Relaxed crystal structures

Mg10TiSnO8(BO3)4 (C2/m), relaxed in HSE06:
{"group": "C2/m", "cell": {"a": 18.59, "b": 6.073, "c": 15.401, "beta": 126.92}, "sites": [["Mg", "4g", 0, 0.2398, 0], ["Mg", "4h", 0, 0.2481, 0.5], ["Mg", "4i", 0.0599, 0, 0.382], ["Mg", "4i", 0.1778, 0, 0.1198], ["Mg", "4i", 0.2422, 0, 0.9975], ["Mg", "4i", 0.2464, 0, 0.4993], ["Mg", "8j", 0.1381, 0.2548, 0.781], ["Mg", "8j", 0.1416, 0.2476, 0.283], ["Ti", "4i", 0.437, 0, 0.6134], ["Sn", "4i", 0.3221, 0, 0.8843], ["B", "4i", 0.0393, 0, 0.8577], ["B", "4i", 0.1799, 0, 0.6371], ["B", "4i", 0.3159, 0, 0.3599], ["B", "4i", 0.455, 0, 0.1404], ["O", "4i", 0.0467, 0, 0.2383], ["O", "4i", 0.0528, 0, 0.9561], ["O", "4i", 0.0941, 0, 0.5423], ["O", "4i", 0.1113, 0, 0.8531], ["O", "4i", 0.1898, 0, 0.7347], ["O", "4i", 0.2409, 0, 0.3577], ["O", "4i", 0.2558, 0, 0.642], ["O", "4i", 0.3082, 0, 0.2656], ["O", "4i", 0.3812, 0, 0.1395], ["O", "4i", 0.4023, 0, 0.4589], ["O", "4i", 0.4477, 0, 0.0452], ["O", "4i", 0.4595, 0, 0.7615], ["O", "8j", 0.0157, 0.2692, 0.6424], ["O", "8j", 0.123, 0.2551, 0.1437], ["O", "8j", 0.153, 0.2654, 0.4239], ["O", "8j", 0.2323, 0.2578, 0.078]]}

Li8SnO6 (R-3), relaxed in HSE06:
{"group": "R-3", "cell": {"a": 5.432, "c": 15.219}, "sites": [["Li", "6c", 0, 0, 0.3459], ["Li", "18f", -0.0203, 0.3552, 0.1204], ["Sn", "3a", 0, 0, 0], ["O", "18f", -0.0131, 0.3027, 0.9189]]}

BaSnSi3O9 (P-6c2), relaxed in HSE06:
{"group": "P-6c2", "cell": {"a": 6.753, "c": 9.893}, "sites": [["Ba", "2a", 0, 0, 0], ["Sn", "2c", "1/3", "2/3", 0], ["Si", "6k", 0.4482, 0.0504, 0.25], ["O", "6k", 0.418, 0.2774, 0.25], ["O", "12l", 0.0873, 0.4105, 0.1145]]}

K2Sn(OH)6 (R-3), relaxed in HSE06:
{"group": "R-3", "cell": {"a": 6.742, "c": 12.245}, "sites": [["K", "6c", 0, 0, 0.2967], ["Sn", "3a", 0, 0, 0], ["O", "18f", 0.0474, 0.4748, 0.7628], ["H", "18f", 0.0106, 0.5738, 0.8058]]}

Li2Sn(OH)6 (P21/c), relaxed in HSE06:
{"group": "P2_1/c", "cell": {"a": 5.163, "b": 5.465, "c": 9.964, "beta": 113.85}, "sites": [["Li", "4e", 0.4434, 0.2442, 0.8459], ["Sn", "2a", 0, 0, 0], ["O", "4e", 0.0908, 0.2432, 0.8686], ["O", "4e", 0.2372, 0.7349, 0.9506], ["O", "4e", 0.3849, 0.0865, 0.166], ["H", "4e", 0.0515, 0.7453, 0.7313], ["H", "4e", 0.1591, 0.5699, 0.9317], ["H", "4e", 0.4986, 0.1741, 0.1236]]}

La3Ga5SnO14 (P321), relaxed in HSE06:
{"group": "P321", "cell": {"a": 8.28, "c": 5.162}, "sites": [["La", "3e", 0.4268, 0, 0], ["Ga", "2d", "1/3", "2/3", 0.4687], ["Ga", "3f", 0.7552, 0, 0.5], ["Sn", "1a", 0, 0, 0], ["O", "2d", "1/3", "2/3", 0.8181], ["O", "6g", 0.0827, 0.226, 0.7588], ["O", "6g", 0.1455, 0.686, 0.3047]]}

Na2SnSi3O9 (P63/m), relaxed in HSE06:
{"group": "P6_3/m", "cell": {"a": 6.617, "c": 10.044}, "sites": [["Na", "4f", "1/3", "2/3", 0.0615], ["Sn", "2b", 0, 0, 0], ["Si", "6h", 0.3798, 0.1065, 0.25], ["O", "6h", 0.468, 0.3852, 0.25], ["O", "12i", 0.249, 0.9851, 0.1134]]}
